Relaxed structures from a DFT study of interstitial C near the interface of SiO2 on the polar faces of 4H-SiC

They can include metastable forms and reference structures, such as a clean host or a free molecule. Learned potentials proposed many of the starting structures, and made any amorphous part.

A periodic cell (C92H8O63Si120, charge +1, net moment 1 μB), relaxed in r2SCAN:
283
Lattice="11.0972 0 0 -0.4268 11.089 0 -0.8096 0.6209 25.9901" pbc="T T T"
C 9.923 2.939 0.452
C 4.085 4.665 0.527
C 10.837 0.11 0.706
C 7.849 1.018 0.738
C 4.876 1.66 0.651
C 9.229 6.019 0.747
C 6.154 6.877 0.698
C 3.134 7.646 0.654
C 8.26 9.026 0.692
C 2.251 10.651 0.747
C 7.034 3.898 0.794
C 0.196 8.236 0.803
C 5.255 9.826 0.767
C 1.723 2.714 1.049
Si 3.624 2.971 1.263
Si 8.793 4.275 1.301
C 1.12 5.15 1.291
Si 5.767 5.152 1.318
Si 2.852 5.888 1.279
Si 7.875 7.31 1.33
Si 4.869 8.1 1.34
Si 6.99 10.309 1.267
Si 1.396 0.758 1.419
Si 9.598 1.36 1.372
Si 6.553 2.195 1.383
Si 1.87 8.863 1.359
Si 9.982 9.484 1.356
Si 3.994 11.07 1.358
Si -0.201 6.531 1.468
C 1.094 3.825 1.876
C 9.616 1.428 3.24
C 3.651 2.932 3.19
C 0.664 3.66 3.247
C 8.792 4.353 3.203
C 5.757 5.136 3.213
C 2.827 5.895 3.214
C 7.899 7.33 3.216
C 4.898 8.104 3.223
C 1.914 8.838 3.24
C 10.012 9.547 3.239
C 7.038 10.332 3.181
C 4.034 11.06 3.237
C 1.473 0.689 3.276
C 6.598 2.177 3.254
C -0.213 6.611 3.314
Si 7.48 5.602 3.839
Si 6.614 8.592 3.835
Si 6.177 0.448 3.865
Si 3.199 1.203 3.873
Si 0.217 1.908 3.9
Si 8.32 2.651 3.867
Si 5.341 3.413 3.876
Si 2.447 4.183 3.904
Si 10.458 4.893 3.903
Si 4.511 6.387 3.879
Si 1.52 7.111 3.884
Si 9.588 7.841 3.895
Si 3.62 9.334 3.878
Si 0.624 10.048 3.891
Si 8.739 10.785 3.865
C 7.474 5.61 5.734
C 6.613 8.585 5.733
C 6.183 0.437 5.754
C 3.199 1.197 5.768
C 0.212 1.931 5.773
C 8.317 2.652 5.751
C 5.332 3.406 5.764
C 2.366 4.151 5.773
C 10.464 4.87 5.769
C 4.49 6.372 5.763
C 1.512 7.1 5.766
C 9.601 7.835 5.772
C 3.625 9.326 5.768
C 0.635 10.054 5.778
C 8.743 10.787 5.753
Si 1.493 0.695 6.408
Si 9.593 1.421 6.385
Si 6.608 2.156 6.385
Si 3.64 2.908 6.417
Si 0.652 3.651 6.399
Si 8.748 4.376 6.379
Si 5.762 5.133 6.384
Si 2.79 5.881 6.414
Si -0.201 6.605 6.385
Si 7.885 7.346 6.37
Si 4.91 8.097 6.394
Si 1.924 8.827 6.408
Si 10.023 9.561 6.404
Si 7.036 10.301 6.394
Si 4.054 11.047 6.405
C 7.879 7.35 8.242
C 1.492 0.695 8.293
C 9.595 1.413 8.255
C 6.602 2.146 8.264
C 3.632 2.906 8.302
C 0.66 3.649 8.267
C 8.749 4.375 8.251
C 5.751 5.132 8.259
C 2.779 5.865 8.298
C -0.197 6.602 8.254
C 4.907 8.089 8.28
C 1.923 8.821 8.29
C 10.025 9.559 8.283
C 7.034 10.301 8.285
C 4.052 11.043 8.295
Si 9.178 6.132 8.841
Si 7.893 0.937 8.926
Si 1.926 2.421 8.942
Si 10.055 3.125 8.864
Si 7.013 3.876 8.855
Si 4.055 4.63 8.939
Si 1.069 5.368 8.928
Si 6.183 6.853 8.908
Si 3.207 7.592 8.937
Si 0.212 8.323 8.914
Si 8.312 9.066 8.914
Si 5.328 9.807 8.937
Si 2.346 10.547 8.928
Si -0.649 11.288 8.919
Si 4.904 1.671 8.956
C 10.066 3.111 10.722
C 7.001 3.864 10.702
C 9.176 6.135 10.686
C 7.895 0.939 10.835
C 1.922 2.427 10.842
C 4.054 4.627 10.84
C 1.067 5.36 10.832
C 6.182 6.847 10.8
C 3.208 7.587 10.836
C 0.207 8.313 10.8
C 8.31 9.061 10.805
C 5.326 9.802 10.837
C 2.34 10.543 10.812
C -0.653 11.292 10.808
C 4.897 1.668 10.879
Si 8.748 4.37 11.124
Si 1.486 0.693 11.428
Si 5.788 5.109 11.412
Si -0.244 6.578 11.415
Si 7.897 7.316 11.408
Si 1.909 8.818 11.435
Si 10.027 9.56 11.413
Si 9.602 1.442 11.472
Si 6.623 2.179 11.47
Si 3.617 2.917 11.518
Si 0.618 3.638 11.475
Si 2.78 5.861 11.475
Si 4.917 8.078 11.484
Si 7.036 10.296 11.457
Si 4.035 11.015 11.494
C 8.753 4.352 12.846
C 1.489 0.691 13.282
C 5.83 5.092 13.29
C -0.272 6.548 13.313
C 7.915 7.284 13.301
C 1.889 8.81 13.306
C 10.028 9.573 13.28
C 7.035 10.292 13.343
C 9.598 1.466 13.449
C 6.634 2.187 13.401
C 0.578 3.639 13.425
C 2.796 5.872 13.379
C 4.932 8.067 13.425
C 4.028 10.992 13.409
C 3.596 2.931 13.476
Si 7.651 5.452 13.822
Si 8.369 2.892 13.906
Si 10.209 4.807 13.874
Si 4.568 6.309 13.947
Si 1.432 7.087 13.915
Si 9.61 7.829 13.867
Si 0.629 10.058 13.904
Si 6.177 0.435 13.976
Si 3.176 1.158 13.983
Si 0.24 1.886 14.014
Si 5.361 3.422 13.982
Si 6.676 8.539 13.984
Si 3.566 9.228 14.049
Si 8.742 10.791 13.952
Si 2.261 4.205 14.058
C 8.733 4.422 15.171
H 1.265 7.163 15.36
O 9.555 7.961 15.498
O 0.68 10.221 15.549
O 6.038 0.418 15.588
O 2.97 1.033 15.616
O 5.518 3.624 15.614
O 4.804 6.166 15.576
O 7.004 8.573 15.616
O 8.746 10.532 15.584
O 0.445 1.67 15.675
O 2.006 4.477 15.674
O 3.325 8.949 15.663
Si 1.543 0.55 16.245
Si 8.502 9.02 16.153
H 8.714 4.462 16.257
Si 5.194 4.913 16.544
Si 6.23 0.716 17.148
H 10.416 1.738 17.1
Si 2.407 5.128 17.112
O 2.438 6.742 17.101
Si 3.078 8.237 17.117
O 7.452 1.761 17.284
O 3.888 4.569 17.432
O 6.285 5.264 17.678
O 8.771 8.956 17.721
O 4.902 1.402 17.788
O 4.549 8.151 17.769
O 6.114 10.37 17.849
O 1.224 11.493 17.847
O 10.016 1.496 17.948
O 2.089 9.09 18.077
O 1.508 4.569 18.336
Si 8.602 2.12 18.36
O 8.717 3.742 18.494
Si 5.592 9.035 18.612
O 8.955 6.452 18.668
Si 8.399 7.956 18.932
O 6.786 8.033 19.037
Si 1.467 10.304 18.953
Si 4.575 2.177 19.177
O 3.016 2.584 19.281
Si 5.895 5.005 19.271
O 5.517 3.443 19.432
Si 8.708 5.048 19.452
Si 1.896 3.674 19.643
O 8.14 1.408 19.743
O 0.052 9.999 19.671
H 4.841 5.889 19.759
O 4.847 9.53 19.941
O 7.249 5.205 20.14
O 0.543 2.938 20.152
O 2.491 10.63 20.188
O 4.946 1.13 20.347
O 9.057 8.526 20.282
O 9.821 4.827 20.598
Si 4.048 10.71 20.667
Si 10.073 9.654 20.825
O 2.423 4.621 20.887
Si 8.632 1.124 21.248
Si -0.518 3.54 21.225
O 9.199 10.929 21.32
O 9.519 2.424 21.681
O 1.021 6.651 21.799
O -0.253 8.992 22.099
O 7.286 0.92 22.157
Si 1.618 5.19 22.178
O 4.529 10.539 22.213
O 0.384 4.145 22.449
Si 0.116 7.58 22.767
Si 5.585 11.47 23.027
O 9.838 6.748 23.108
O 2.471 5.411 23.549
O 5.071 1.465 23.747
O 8.447 4.368 23.908
O 1.037 7.827 24.108
O 9.15 1.748 24.181
O 4.194 3.706 24.262
Si 9.359 5.729 24.26
O 5.027 6.024 24.288
O 3.85 8.21 24.3
O 6.613 8.237 24.266
O 2.204 10.103 24.341
O 8.761 10.176 24.341
O 6.209 10.687 24.296
O -0.089 11.415 24.256
O 2.56 1.643 24.388
H 0.046 2.799 24.59
Si 3.67 5.164 24.608
Si 4.053 2.197 24.736
Si 8.336 3.002 24.846
Si 5.25 7.536 24.818
Si 2.334 8.55 24.777
Si 7.298 9.63 24.822
Si 9.507 11.567 24.818
Si 1.4 11.383 24.88
O -0.341 5.215 24.952
O 6.969 2.181 25.324
O 8.542 6.696 25.29
Si -0.252 3.739 25.663
H 6.191 4.509 25.69
H -0.634 8.814 25.698
H 4.422 10.452 25.663

A periodic cell (C92H8O63Si120, charge +1, net moment 1 μB), relaxed in r2SCAN:
283
Lattice="11.0972 0 0 -0.4268 11.089 0 -0.8096 0.6209 25.9901" pbc="T T T"
Si 0.575 3.602 0.215
C 1.912 2.335 0.471
C 4.053 4.636 0.513
C 4.918 1.618 0.628
C 9.944 3.027 0.601
C 3.132 7.596 0.648
C 10.83 0.103 0.716
C 6.14 6.853 0.699
C 8.258 9.021 0.689
C 2.293 10.545 0.722
C 7.914 1.014 0.756
C 7.015 3.88 0.789
C 9.197 6.032 0.768
C 0.174 8.25 0.81
C 5.277 9.801 0.768
Si 3.599 2.899 1.181
C 1.03 5.186 1.246
Si 1.434 0.679 1.299
Si 5.734 5.127 1.308
Si 2.826 5.856 1.275
Si 7.85 7.311 1.324
Si 4.862 8.078 1.333
Si 1.877 8.814 1.348
Si 7.007 10.307 1.274
Si 4.01 11.035 1.342
Si 9.631 1.377 1.427
Si 6.567 2.167 1.363
Si 8.739 4.303 1.351
Si 9.966 9.494 1.358
Si -0.263 6.575 1.492
C 1.062 4.247 2.252
C 3.61 2.905 3.136
C 1.464 0.716 3.2
C 6.582 2.166 3.242
C 8.722 4.373 3.239
C 5.723 5.131 3.207
C 2.823 5.909 3.212
C 7.876 7.334 3.218
C 4.885 8.102 3.22
C 1.897 8.83 3.233
C 9.991 9.555 3.242
C 7.028 10.333 3.187
C 4.022 11.05 3.226
C 9.606 1.438 3.278
C -0.251 6.619 3.338
C 0.544 3.695 3.372
Si 3.179 1.195 3.844
Si 5.312 3.403 3.846
Si 6.596 8.596 3.836
Si 6.159 0.444 3.861
Si 0.206 1.893 3.914
Si 8.289 2.656 3.885
Si 2.463 4.18 3.873
Si 7.427 5.616 3.852
Si 4.491 6.391 3.88
Si 1.496 7.11 3.891
Si 9.563 7.854 3.908
Si 3.604 9.328 3.87
Si 0.61 10.06 3.863
Si 8.723 10.788 3.879
Si 10.34 4.938 3.975
C 3.177 1.199 5.749
C 5.304 3.406 5.745
C 7.441 5.62 5.746
C 6.591 8.592 5.736
C 6.163 0.44 5.751
C 0.197 1.933 5.777
C 8.293 2.66 5.765
C 2.345 4.159 5.756
C 10.421 4.891 5.817
C 4.468 6.377 5.764
C 1.487 7.105 5.772
C 9.574 7.848 5.784
C 3.605 9.327 5.762
C 0.617 10.067 5.76
C 8.722 10.794 5.762
Si 1.479 0.699 6.407
Si 9.572 1.426 6.391
Si 6.58 2.159 6.384
Si 3.615 2.909 6.405
Si 0.631 3.66 6.397
Si 8.707 4.385 6.403
Si 5.732 5.135 6.383
Si 2.768 5.887 6.41
Si -0.226 6.625 6.405
Si 7.859 7.356 6.379
Si 4.89 8.101 6.394
Si 1.904 8.835 6.402
Si 10.005 9.572 6.405
Si 7.014 10.306 6.398
Si 4.032 11.05 6.397
C 7.858 7.357 8.248
C 1.475 0.7 8.292
C 9.577 1.42 8.259
C 6.58 2.152 8.264
C 3.611 2.911 8.294
C 0.642 3.656 8.266
C 8.723 4.381 8.268
C 5.727 5.134 8.259
C 2.758 5.87 8.296
C -0.217 6.614 8.268
C 4.887 8.095 8.28
C 1.903 8.828 8.286
C 10.009 9.568 8.285
C 7.015 10.307 8.287
C 4.032 11.048 8.29
Si 9.157 6.141 8.849
Si 7.874 0.943 8.927
Si 1.907 2.427 8.94
Si 10.036 3.132 8.868
Si 6.988 3.88 8.861
Si 4.033 4.634 8.937
Si 1.05 5.375 8.931
Si 6.162 6.857 8.909
Si 3.187 7.598 8.934
Si 0.195 8.334 8.92
Si 8.295 9.073 8.916
Si 5.309 9.813 8.936
Si 2.329 10.552 8.928
Si -0.666 11.295 8.921
Si 4.883 1.676 8.953
C 10.05 3.117 10.725
C 6.983 3.868 10.706
C 9.159 6.141 10.692
C 7.879 0.945 10.835
C 1.906 2.432 10.841
C 4.037 4.631 10.838
C 1.05 5.366 10.834
C 6.165 6.852 10.8
C 3.192 7.593 10.834
C 0.192 8.321 10.805
C 8.296 9.067 10.806
C 5.31 9.808 10.836
C 2.325 10.549 10.812
C -0.669 11.299 10.81
C 4.88 1.673 10.876
Si 8.731 4.375 11.126
Si 1.471 0.698 11.428
Si 5.771 5.114 11.412
Si -0.259 6.584 11.418
Si 7.88 7.322 11.409
Si 1.895 8.823 11.438
Si 10.012 9.567 11.416
Si 9.586 1.448 11.474
Si 6.606 2.183 11.472
Si 3.601 2.921 11.517
Si 0.603 3.644 11.477
Si 2.764 5.867 11.474
Si 4.902 8.084 11.482
Si 7.022 10.301 11.457
Si 4.02 11.02 11.493
C 8.739 4.356 12.848
C 1.477 0.696 13.283
C 5.816 5.097 13.289
C -0.284 6.553 13.315
C 7.901 7.289 13.302
C 1.879 8.816 13.309
C 10.016 9.578 13.283
C 7.023 10.296 13.342
C 6.62 2.191 13.403
C 0.566 3.644 13.426
C 2.785 5.879 13.376
C 4.921 8.073 13.421
C 4.017 10.998 13.408
C 9.585 1.47 13.452
C 3.584 2.936 13.475
Si 7.637 5.456 13.822
Si 8.356 2.897 13.908
Si 10.196 4.812 13.876
Si 4.557 6.317 13.944
Si 1.421 7.092 13.917
Si 9.597 7.834 13.868
Si 0.618 10.062 13.905
Si 6.167 0.438 13.974
Si 3.164 1.163 13.983
Si 0.228 1.891 14.017
Si 5.349 3.428 13.983
Si 6.664 8.544 13.985
Si 3.558 9.234 14.049
Si 8.729 10.794 13.956
Si 2.251 4.211 14.054
C 8.719 4.427 15.173
H 1.256 7.167 15.362
O 9.543 7.962 15.497
O 6.041 0.407 15.586
O 2.96 1.038 15.615
O 5.512 3.635 15.614
O 4.802 6.179 15.572
O 6.992 8.575 15.616
O 0.671 10.224 15.551
O 8.733 10.532 15.587
O 0.437 1.674 15.676
O 2.008 4.485 15.669
O 3.334 8.956 15.664
Si 1.535 0.553 16.247
Si 8.49 9.019 16.156
H 8.699 4.468 16.258
Si 5.197 4.928 16.541
Si 6.237 0.706 17.145
H 10.418 1.735 17.103
Si 2.41 5.141 17.103
O 2.442 6.755 17.095
Si 3.092 8.244 17.119
O 7.455 1.755 17.282
O 3.892 4.587 17.43
O 6.293 5.286 17.668
O 8.765 8.946 17.723
O 4.904 1.393 17.771
O 4.557 8.156 17.785
O 1.214 11.495 17.848
O 10.016 1.48 17.946
O 6.123 10.365 17.854
O 2.108 9.102 18.075
O 1.506 4.574 18.316
Si 8.605 2.107 18.361
O 8.721 3.728 18.498
Si 5.601 9.038 18.631
O 8.963 6.438 18.668
Si 8.406 7.942 18.935
Si 1.482 10.31 18.952
O 6.794 8.032 19.057
Si 4.59 2.186 19.151
O 3.031 2.586 19.247
Si 5.91 5.014 19.262
O 5.535 3.449 19.394
Si 8.722 5.035 19.457
Si 1.91 3.673 19.614
O 8.145 1.384 19.741
O 0.084 9.967 19.68
H 4.856 5.892 19.76
O 4.867 9.547 19.964
O 0.562 2.924 20.113
O 7.262 5.201 20.139
O 2.509 10.659 20.176
O 4.976 1.152 20.328
O 9.081 8.502 20.282
O 9.838 4.805 20.599
Si 4.062 10.742 20.665
O 2.45 4.625 20.847
Si -0.996 9.623 20.829
Si 8.672 1.099 21.234
Si -0.483 3.515 21.207
O 9.239 10.909 21.303
O 9.552 2.4 21.66
O 1.004 6.625 21.767
Si 1.644 5.18 22.144
O -0.247 8.96 22.118
O 7.363 0.882 22.188
O 4.515 10.609 22.221
O 0.447 4.096 22.415
Si 0.111 7.532 22.762
Si 5.622 11.49 23.025
O 9.827 6.707 23.093
O 2.509 5.458 23.496
O 5.232 1.58 23.741
O 8.357 4.393 23.962
O 1.016 7.725 24.124
O 4.075 3.671 24.247
Si 9.361 5.685 24.243
O 2.697 1.456 24.306
O 9.531 1.99 24.253
O 5.067 5.962 24.311
O 3.854 8.114 24.291
O 6.648 8.212 24.296
O 2.204 9.974 24.279
O 8.7 10.324 24.321
O 6.141 10.635 24.292
O -0.041 11.359 24.286
Si 3.66 5.157 24.593
Si 4.105 2.157 24.716
O -0.357 4.969 24.768
Si 5.274 7.491 24.82
Si 2.333 8.445 24.768
Si 7.29 9.65 24.823
Si 9.567 11.629 24.835
Si 8.498 3.062 24.919
Si 1.463 11.264 24.856
O 7.215 2.088 25.326
O 8.658 6.691 25.326
H 1.354 2.651 25.434
H 6.211 4.499 25.684
H -0.663 8.805 25.705
H 4.443 10.426 25.664

A periodic cell (C92H8O63Si120, charge +1, net moment 1 μB), relaxed in r2SCAN:
283
Lattice="11.0972 0 0 -0.4268 11.089 0 -0.8096 0.6209 25.9901" pbc="T T T"
C 4.11 4.575 0.3
C 0.92 5.256 0.428
Si 2.715 5.804 0.534
C 3.177 7.654 0.493
C 4.932 1.634 0.618
C 6.153 6.857 0.646
C 10.843 0.111 0.744
C 7.941 1.033 0.729
C 1.879 2.369 0.724
C 9.988 3.049 0.749
C 8.275 9.019 0.688
C 2.316 10.548 0.724
C 7.019 3.891 0.771
C 9.183 6.058 0.787
C 0.18 8.288 0.771
C 5.293 9.802 0.771
Si 3.62 2.896 1.167
Si 5.714 5.136 1.242
Si 6.585 2.175 1.344
Si 0.6 3.579 1.307
Si 7.851 7.314 1.329
Si 4.87 8.062 1.294
Si 1.889 8.801 1.302
Si 7.026 10.313 1.254
Si 4.028 11.038 1.338
Si 1.454 0.651 1.354
Si 8.729 4.316 1.374
Si -0.192 6.563 1.354
Si 9.979 9.497 1.36
Si 9.622 1.364 1.47
C 2.586 5.85 2.278
C 3.612 2.928 3.135
C 1.466 0.676 3.239
C 6.582 2.16 3.231
C 0.62 3.632 3.22
C 8.733 4.36 3.249
C 5.709 5.12 3.174
C -0.214 6.567 3.25
C 7.864 7.32 3.216
C 4.866 8.064 3.206
C 1.901 8.798 3.221
C 9.997 9.524 3.245
C 7.028 10.317 3.179
C 4.029 11.039 3.224
C 9.594 1.395 3.31
C 2.773 5.92 3.565
Si 3.183 1.18 3.843
Si 5.305 3.397 3.844
Si 7.439 5.595 3.844
Si 6.591 8.584 3.829
Si 6.166 0.435 3.856
Si 0.198 1.9 3.899
Si 8.291 2.638 3.884
Si 2.306 4.024 3.91
Si 10.439 4.855 3.885
Si 9.571 7.805 3.868
Si 3.601 9.311 3.869
Si 0.613 10.04 3.871
Si 8.722 10.756 3.889
Si 4.568 6.375 3.956
Si 1.394 7.161 3.986
C 6.165 0.427 5.75
C 5.308 3.397 5.748
C 7.438 5.602 5.74
C 6.587 8.578 5.733
C 3.182 1.187 5.751
C 0.196 1.915 5.779
C 8.293 2.641 5.764
C 2.335 4.127 5.78
C 10.442 4.864 5.768
C 4.486 6.368 5.813
C 1.458 7.117 5.836
C 9.578 7.814 5.759
C 3.602 9.311 5.768
C 0.618 10.047 5.769
C 8.722 10.766 5.771
Si 1.476 0.686 6.405
Si 9.574 1.405 6.388
Si 6.584 2.146 6.384
Si 3.622 2.893 6.415
Si 0.618 3.636 6.407
Si 8.723 4.368 6.379
Si 5.745 5.113 6.405
Si 2.759 5.87 6.425
Si -0.245 6.591 6.414
Si 7.859 7.337 6.367
Si 4.894 8.098 6.415
Si 1.9 8.836 6.434
Si 10.005 9.542 6.4
Si 7.014 10.291 6.4
Si 4.035 11.038 6.399
C 7.857 7.342 8.243
C 1.476 0.685 8.293
C 9.575 1.402 8.259
C 6.579 2.137 8.266
C 3.612 2.896 8.302
C 0.637 3.64 8.274
C 8.726 4.367 8.255
C 5.73 5.117 8.274
C 2.755 5.855 8.306
C -0.227 6.59 8.276
C 4.886 8.085 8.295
C 1.904 8.82 8.308
C 10.008 9.545 8.284
C 7.012 10.291 8.291
C 4.032 11.035 8.294
Si 7.873 0.927 8.929
Si 1.905 2.412 8.943
Si 10.031 3.115 8.869
Si 6.994 3.862 8.863
Si 4.033 4.619 8.945
Si 1.044 5.358 8.938
Si 9.15 6.122 8.853
Si 6.163 6.844 8.914
Si 3.186 7.585 8.946
Si 0.19 8.315 8.925
Si 8.293 9.056 8.916
Si 5.308 9.802 8.946
Si 2.329 10.543 8.939
Si -0.668 11.277 8.919
Si 4.884 1.662 8.959
C 10.045 3.103 10.727
C 6.983 3.853 10.709
C 9.153 6.126 10.697
C 7.876 0.93 10.838
C 1.903 2.419 10.844
C 4.034 4.618 10.845
C 1.046 5.352 10.84
C 6.162 6.838 10.806
C 3.189 7.579 10.843
C 0.187 8.305 10.809
C 8.292 9.053 10.809
C 5.307 9.796 10.844
C 2.323 10.537 10.82
C -0.672 11.283 10.81
C 4.878 1.659 10.882
Si 8.728 4.361 11.132
Si 1.467 0.685 11.432
Si 5.769 5.1 11.417
Si -0.264 6.57 11.423
Si 7.877 7.308 11.416
Si 1.891 8.81 11.442
Si 10.008 9.552 11.419
Si 9.583 1.433 11.475
Si 6.604 2.169 11.476
Si 3.598 2.908 11.521
Si 0.598 3.629 11.479
Si 2.76 5.853 11.48
Si 4.899 8.07 11.489
Si 7.018 10.287 11.462
Si 4.017 11.008 11.501
C 8.735 4.343 12.854
C 1.471 0.684 13.285
C 5.812 5.084 13.294
C -0.29 6.54 13.321
C 7.897 7.277 13.309
C 1.872 8.803 13.312
C 10.011 9.566 13.286
C 7.018 10.284 13.348
C 6.616 2.179 13.406
C 0.56 3.63 13.427
C 2.779 5.865 13.381
C 4.916 8.059 13.428
C 4.013 10.985 13.416
C 9.58 1.458 13.452
C 3.579 2.924 13.477
Si 7.633 5.444 13.829
Si 8.351 2.884 13.912
Si 10.192 4.799 13.88
Si 1.416 7.08 13.921
Si 9.592 7.822 13.874
Si 0.613 10.051 13.909
Si 6.162 0.428 13.982
Si 3.159 1.152 13.983
Si 0.222 1.879 14.018
Si 5.343 3.415 13.987
Si 4.55 6.302 13.95
Si 6.658 8.532 13.99
Si 8.725 10.783 13.958
Si 2.244 4.198 14.058
Si 3.551 9.22 14.053
C 8.716 4.413 15.178
H 1.252 7.155 15.367
O 9.537 7.954 15.504
O 6.034 0.417 15.594
O 2.957 1.032 15.615
O 5.499 3.619 15.619
O 4.784 6.16 15.579
O 6.986 8.567 15.622
O 0.667 10.217 15.554
O 8.729 10.525 15.59
O 0.429 1.665 15.678
O 1.99 4.474 15.671
O 3.317 8.937 15.665
Si 1.531 0.548 16.245
Si 8.484 9.013 16.16
H 8.696 4.454 16.264
Si 5.175 4.908 16.549
H 10.399 1.732 17.109
Si 2.386 5.121 17.11
O 2.424 6.737 17.112
Si 3.077 8.227 17.121
Si 6.221 0.718 17.155
O 7.441 1.765 17.3
O 3.867 4.563 17.434
O 6.267 5.264 17.679
O 8.755 8.949 17.726
O 4.887 1.406 17.781
O 4.55 8.141 17.769
O 1.225 11.497 17.844
O 6.102 10.371 17.857
O 10.003 1.495 17.96
O 2.101 9.095 18.078
O 1.472 4.545 18.315
Si 8.593 2.126 18.375
O 8.714 3.746 18.512
Si 5.582 9.034 18.619
O 8.944 6.452 18.693
Si 8.388 7.957 18.945
Si 1.473 10.308 18.946
O 6.776 8.036 19.055
Si 4.551 2.183 19.167
O 2.986 2.566 19.267
Si 5.878 5.011 19.274
O 5.482 3.454 19.429
Si 8.697 5.048 19.477
Si 1.864 3.657 19.626
O 0.05 9.991 19.633
O 8.129 1.42 19.761
H 4.83 5.905 19.759
O 4.827 9.531 19.941
O 7.23 5.2 20.148
O 0.515 2.943 20.175
O 2.484 10.64 20.191
O 4.942 1.141 20.336
O 9.052 8.539 20.288
O 9.802 4.833 20.633
Si 4.044 10.725 20.666
O 2.411 4.619 20.844
Si 10.084 9.667 20.801
Si 8.649 1.129 21.255
Si -0.528 3.552 21.267
O 9.236 10.952 21.295
O 9.505 2.436 21.71
O 1.01 6.648 21.752
Si 1.628 5.197 22.139
O -0.218 9.02 22.065
O 7.34 0.887 22.2
O 4.538 10.568 22.206
O 0.397 4.164 22.477
Si 0.151 7.609 22.726
Si 5.62 11.449 23.041
O 9.869 6.821 23.136
O 2.561 5.44 23.45
O 5.176 1.446 23.821
O 8.621 4.446 24.032
O 1.137 7.876 24.018
O 4.271 3.649 24.09
O 5.13 6.012 24.197
O 3.946 8.205 24.189
O 6.698 8.243 24.24
O 2.349 10.165 24.213
O 9.702 2.045 24.303
Si 9.42 5.851 24.344
O 8.724 10.369 24.325
O 6.172 10.631 24.311
O -0.015 11.297 24.304
O 2.602 1.641 24.369
Si 3.789 5.109 24.453
Si 2.448 8.62 24.639
Si 4.096 2.191 24.71
Si 5.328 7.525 24.751
Si 7.334 9.658 24.821
Si 1.486 11.356 24.861
Si 9.613 11.647 24.865
Si 8.714 3.127 25.009
O -0.284 5.459 25.096
O 7.375 2.145 25.32
O 8.508 6.772 25.325
H 0.983 2.992 25.618
H 6.246 4.49 25.666
H -0.652 8.887 25.665
H 4.462 10.438 25.667
